Relaxed structures from a DFT study of Al(Me-amd)(CH3)2 adsorbed on Ru(10-11)

They can include metastable forms and reference structures, such as a clean host or a free molecule. Learned potentials proposed many of the starting structures, and made any amorphous part.

A slab (AlC6H15N2Ru56), relaxed in rev-vdW-DF2 with the first 28 atoms held:
80
Lattice="9.7555 0 0 -4.8777 9.4871 0 0 0 25" pbc="T T F"
Ru 3.493 0 6
Ru 8.371 1.355 6
Ru 3.493 2.711 6
Ru -1.385 4.066 6
Ru 3.493 5.421 6
Ru -1.385 6.777 6
Ru 3.493 8.132 6
Ru 0.866 0 6.343
Ru 5.743 1.355 6.343
Ru 0.866 2.711 6.343
Ru 5.744 4.066 6.343
Ru 0.866 5.421 6.343
Ru 5.744 6.777 6.343
Ru 0.866 8.132 6.343
Ru 7.241 0 8.058
Ru 2.363 1.355 8.058
Ru 7.241 2.711 8.058
Ru 2.363 4.066 8.058
Ru -2.515 5.421 8.058
Ru 2.363 6.777 8.058
Ru -2.515 8.132 8.058
Ru 4.614 0 8.401
Ru -0.264 1.355 8.401
Ru 4.614 2.711 8.401
Ru -0.264 4.066 8.401
Ru 4.614 5.421 8.401
Ru -0.264 6.777 8.401
Ru 4.614 8.132 8.401
Ru 6.118 1.367 10.128
Ru 6.095 4.066 10.115
Ru 6.091 6.773 10.143
Ru 1.235 0.011 10.178
Ru 1.242 2.72 10.185
Ru 1.209 5.418 10.165
Ru 1.219 8.136 10.151
Ru 3.483 1.351 10.442
Ru 8.384 0.017 10.492
Ru -1.354 2.714 10.513
Ru 3.471 4.076 10.486
Ru -1.415 5.428 10.486
Ru 3.471 6.765 10.486
Ru -1.412 8.128 10.477
Ru 5.044 2.713 12.107
Ru 4.998 5.421 12.15
Ru 0.126 6.809 12.135
Ru 4.991 8.103 12.132
Ru 0.14 9.48 12.108
Ru 0.117 1.346 12.218
Ru 0.074 4.103 12.26
Ru 7.205 1.335 12.399
Ru 2.361 5.449 12.433
Ru -2.557 6.79 12.408
Ru 2.341 8.132 12.417
Ru 2.467 2.744 12.503
Ru 7.198 4.072 12.461
Ru -2.489 9.445 12.562
N 2.706 1.326 14.116
C -1.053 4.292 14.206
H -2.223 4.469 14.237
N 0.352 1.285 14.358
Al 0.954 3.167 14.435
C 1.583 0.533 14.473
H 4.632 2.012 14.604
H -0.743 5.239 14.677
H 3.841 9.222 14.846
H 8.07 1.387 14.858
C 3.868 1.341 15.024
H -1.037 3.511 15.006
H 4.317 0.342 15.135
C 8.957 0.779 15.114
H -2.228 8.477 15.53
H -3.986 8.299 15.563
C -3.171 9.032 15.607
H 3.561 1.722 16.013
H 9.126 0.853 16.204
C 1.44 3.753 16.256
H 2.532 3.848 16.356
H 1.011 4.743 16.482
H 1.674 0.053 16.59
H 1.091 3.056 17.037

A slab (AlC6H15N2Ru56), relaxed in rev-vdW-DF2 with the first 28 atoms held:
80
Lattice="9.7555 0 0 -4.8777 9.4871 0 0 0 25" pbc="T T F"
Ru 3.493 0 6
Ru 8.371 1.355 6
Ru 3.493 2.711 6
Ru -1.385 4.066 6
Ru 3.493 5.421 6
Ru -1.385 6.777 6
Ru 3.493 8.132 6
Ru 0.866 0 6.343
Ru 5.743 1.355 6.343
Ru 0.866 2.711 6.343
Ru 5.744 4.066 6.343
Ru 0.866 5.421 6.343
Ru 5.744 6.777 6.343
Ru 0.866 8.132 6.343
Ru 7.241 0 8.058
Ru 2.363 1.355 8.058
Ru 7.241 2.711 8.058
Ru 2.363 4.066 8.058
Ru -2.515 5.421 8.058
Ru 2.363 6.777 8.058
Ru -2.515 8.132 8.058
Ru 4.614 0 8.401
Ru -0.264 1.355 8.401
Ru 4.614 2.711 8.401
Ru -0.264 4.066 8.401
Ru 4.614 5.421 8.401
Ru -0.264 6.777 8.401
Ru 4.614 8.132 8.401
Ru 1.205 0.002 10.108
Ru 6.104 1.365 10.136
Ru 1.222 2.713 10.14
Ru 6.103 4.071 10.145
Ru 1.219 5.422 10.134
Ru 6.088 6.794 10.148
Ru 1.217 8.145 10.157
Ru 8.338 0.008 10.47
Ru 3.458 1.343 10.508
Ru -1.389 2.724 10.474
Ru 3.496 4.056 10.495
Ru -1.407 5.438 10.501
Ru 3.481 6.771 10.476
Ru -1.4 8.157 10.526
Ru 0.135 1.371 12.126
Ru 0.155 4.056 12.136
Ru 4.991 8.153 12.131
Ru 5.007 2.677 12.159
Ru 5.018 5.415 12.161
Ru 0.152 6.784 12.164
Ru 5.034 0.043 12.273
Ru 7.312 1.356 12.424
Ru 7.259 4.051 12.442
Ru 2.33 5.436 12.406
Ru 2.379 8.129 12.423
Ru 2.314 0.011 12.459
Ru 2.369 2.741 12.518
Ru -2.53 6.767 12.5
N 4.705 1.485 13.848
C 6.262 5.364 13.995
C 3.296 1.612 14.232
Al -0.992 8.176 14.161
H 6.822 4.485 14.442
H -2.947 6.293 14.398
N 2.755 0.308 14.521
H 5.269 5.39 14.494
H 6.661 1.282 14.66
C 5.634 1.534 14.993
H 0.788 0.904 15.106
H 3.575 3.594 15.071
C 3.021 2.674 15.299
H 1.953 2.928 15.348
C 1.605 0.231 15.426
H -3.668 8.692 15.405
H 5.66 2.535 15.453
H 5.348 0.79 15.761
H -0.258 6.341 15.816
C -0.603 7.379 15.935
H 3.326 2.313 16.3
H 1.901 0.475 16.461
H 0.196 7.935 16.454
H -1.489 7.379 16.591

A slab (AlC6H15N2Ru56), relaxed in rev-vdW-DF2 with the first 28 atoms held:
80
Lattice="9.7555 0 0 -4.8777 9.4871 0 0 0 25" pbc="T T F"
Ru 3.493 0 6
Ru 8.371 1.355 6
Ru 3.493 2.711 6
Ru -1.385 4.066 6
Ru 3.493 5.421 6
Ru -1.385 6.777 6
Ru 3.493 8.132 6
Ru 0.866 0 6.343
Ru 5.743 1.355 6.343
Ru 0.866 2.711 6.343
Ru 5.744 4.066 6.343
Ru 0.866 5.421 6.343
Ru 5.744 6.777 6.343
Ru 0.866 8.132 6.343
Ru 7.241 0 8.058
Ru 2.363 1.355 8.058
Ru 7.241 2.711 8.058
Ru 2.363 4.066 8.058
Ru -2.515 5.421 8.058
Ru 2.363 6.777 8.058
Ru -2.515 8.132 8.058
Ru 4.614 0 8.401
Ru -0.264 1.355 8.401
Ru 4.614 2.711 8.401
Ru -0.264 4.066 8.401
Ru 4.614 5.421 8.401
Ru -0.264 6.777 8.401
Ru 4.614 8.132 8.401
Ru 6.092 1.354 10.149
Ru 6.084 4.074 10.144
Ru 6.087 6.786 10.107
Ru -3.668 9.484 10.125
Ru 1.218 2.718 10.153
Ru 1.234 5.415 10.155
Ru 1.225 8.147 10.156
Ru 8.364 0.035 10.443
Ru 3.495 1.328 10.537
Ru 8.347 2.71 10.478
Ru 3.472 4.06 10.487
Ru -1.393 5.454 10.484
Ru 3.461 6.769 10.467
Ru -1.367 8.141 10.534
Ru 0.089 4.06 12.116
Ru 4.982 5.421 12.138
Ru 5.008 8.113 12.111
Ru 0.131 1.365 12.152
Ru 4.999 2.739 12.152
Ru 0.124 6.733 12.194
Ru 0.177 9.474 12.285
Ru 7.236 1.415 12.412
Ru 2.349 2.744 12.446
Ru 7.202 4.077 12.412
Ru -2.594 6.733 12.421
Ru 2.446 8.159 12.415
Ru 2.321 0.016 12.49
Ru 2.333 5.462 12.499
C 1.351 1.432 13.999
N 1.155 6.47 14.004
Al -1.196 8.046 14.157
C 1.673 7.815 14.317
H 1.887 0.503 14.401
H 1.916 2.313 14.44
N 0.578 8.79 14.405
H 0.359 1.427 14.499
H 0.15 4.792 14.801
H 6.573 1.022 15.026
H 4.812 1.126 15.224
C 0.749 5.641 15.162
C 5.669 0.442 15.304
H 3.445 7.053 15.256
C 2.698 7.838 15.438
H 3.23 8.798 15.475
H 1.638 5.254 15.686
H 0.145 6.226 15.877
C -2.028 7.702 15.939
H -2.319 6.644 16.032
H -2.95 8.294 16.06
H 5.77 0.11 16.352
H 2.233 7.662 16.426
H -1.351 7.95 16.774

A slab (AlC6H15N2Ru56), relaxed in rev-vdW-DF2 with the first 28 atoms held:
80
Lattice="9.7555 0 0 -4.8777 9.4871 0 0 0 25" pbc="T T F"
Ru 3.493 0 6
Ru 8.371 1.355 6
Ru 3.493 2.711 6
Ru -1.385 4.066 6
Ru 3.493 5.421 6
Ru -1.385 6.777 6
Ru 3.493 8.132 6
Ru 0.866 0 6.343
Ru 5.743 1.355 6.343
Ru 0.866 2.711 6.343
Ru 5.744 4.066 6.343
Ru 0.866 5.421 6.343
Ru 5.744 6.777 6.343
Ru 0.866 8.132 6.343
Ru 7.241 0 8.058
Ru 2.363 1.355 8.058
Ru 7.241 2.711 8.058
Ru 2.363 4.066 8.058
Ru -2.515 5.421 8.058
Ru 2.363 6.777 8.058
Ru -2.515 8.132 8.058
Ru 4.614 0 8.401
Ru -0.264 1.355 8.401
Ru 4.614 2.711 8.401
Ru -0.264 4.066 8.401
Ru 4.614 5.421 8.401
Ru -0.264 6.777 8.401
Ru 4.614 8.132 8.401
Ru 1.208 -0.001 10.111
Ru 6.101 1.362 10.143
Ru 1.215 2.714 10.142
Ru 6.09 4.073 10.148
Ru 1.219 5.429 10.148
Ru 6.088 6.796 10.133
Ru 1.229 8.134 10.167
Ru 8.34 0.016 10.467
Ru 3.487 1.328 10.495
Ru 8.348 2.712 10.483
Ru 3.475 4.078 10.48
Ru -1.391 5.446 10.508
Ru 3.479 6.768 10.466
Ru -1.366 8.138 10.528
Ru 0.132 1.356 12.131
Ru 4.977 2.716 12.116
Ru 0.124 4.04 12.133
Ru 4.978 8.166 12.125
Ru 5.038 0.04 12.221
Ru 5.01 5.429 12.158
Ru 0.145 6.75 12.22
Ru 2.298 0.035 12.429
Ru 7.259 1.421 12.417
Ru 2.333 2.705 12.415
Ru 7.225 4.061 12.438
Ru 2.367 5.357 12.415
Ru -2.562 6.801 12.473
Ru 2.4 8.119 12.491
C 6.256 5.367 14
N 0.41 7.022 14.307
Al -1.15 8.251 14.301
N 0.524 9.297 14.308
H 6.812 4.484 14.445
H -2.999 6.294 14.426
C 1.402 8.115 14.375
H 5.243 5.348 14.463
H 6.746 1.415 14.788
H 1.565 5.325 14.93
H 4.999 1.757 14.95
H -0.2 5.134 14.97
C 5.762 0.979 15.094
C 0.613 5.851 15.154
H 2.99 7.147 15.474
C 2.393 8.068 15.523
H 3.091 8.913 15.464
H -3.102 8.726 15.97
C -2.081 8.325 16.056
H 5.833 0.729 16.168
H 0.614 6.131 16.223
H -2.152 7.318 16.502
H 1.882 8.1 16.505
H -1.523 8.963 16.763

A slab (AlC6H15N2Ru56), relaxed in rev-vdW-DF2 with the first 28 atoms held:
80
Lattice="9.7555 0 0 -4.8777 9.4871 0 0 0 25" pbc="T T F"
Ru 3.493 0 6
Ru 8.371 1.355 6
Ru 3.493 2.711 6
Ru -1.385 4.066 6
Ru 3.493 5.421 6
Ru -1.385 6.777 6
Ru 3.493 8.132 6
Ru 0.866 0 6.343
Ru 5.743 1.355 6.343
Ru 0.866 2.711 6.343
Ru 5.744 4.066 6.343
Ru 0.866 5.421 6.343
Ru 5.744 6.777 6.343
Ru 0.866 8.132 6.343
Ru 7.241 0 8.058
Ru 2.363 1.355 8.058
Ru 7.241 2.711 8.058
Ru 2.363 4.066 8.058
Ru -2.515 5.421 8.058
Ru 2.363 6.777 8.058
Ru -2.515 8.132 8.058
Ru 4.614 0 8.401
Ru -0.264 1.355 8.401
Ru 4.614 2.711 8.401
Ru -0.264 4.066 8.401
Ru 4.614 5.421 8.401
Ru -0.264 6.777 8.401
Ru 4.614 8.132 8.401
Ru 6.092 1.359 10.143
Ru 6.098 4.076 10.116
Ru 6.089 6.776 10.136
Ru 1.232 8.13 10.122
Ru 1.209 0.015 10.158
Ru 1.214 2.704 10.154
Ru 1.214 5.437 10.155
Ru 8.367 0.008 10.508
Ru 3.457 1.355 10.502
Ru -1.377 2.703 10.498
Ru 3.462 4.062 10.503
Ru -1.393 5.424 10.483
Ru 3.505 6.803 10.494
Ru -1.418 8.152 10.483
Ru 5.029 2.719 12.148
Ru 4.994 5.402 12.131
Ru 0.117 6.81 12.117
Ru 0.134 9.476 12.148
Ru 0.109 1.361 12.227
Ru 0.147 4.099 12.164
Ru 5.026 8.111 12.2
Ru 7.191 1.353 12.406
Ru 7.202 4.066 12.392
Ru 2.364 5.47 12.445
Ru -2.499 6.706 12.398
Ru 2.325 8.143 12.407
Ru 2.367 2.751 12.504
Ru -2.537 9.452 12.52
Al 3.964 1.329 14.037
C 1.429 4.189 14.01
N -3.774 8.68 14.13
N -0.173 1.126 14.312
H 1.943 3.256 14.429
H 2.004 5.067 14.446
H -2.284 7.138 14.351
H -1.216 2.924 14.546
H 0.433 4.23 14.494
C 0.283 0.03 14.873
C -3.146 7.597 14.91
C -1.005 2.017 15.126
H 5.904 6.801 15.187
H 7.776 1.553 15.368
H -2.643 7.996 15.808
C 3.987 1.343 16.022
H -0.501 2.299 16.067
H 4.587 8.039 16.323
C 4.796 9.116 16.276
H 4.406 0.403 16.416
H 2.972 1.465 16.437
H 4.604 2.174 16.403
H 8.786 0.159 16.631
H -4.135 9.324 16.978
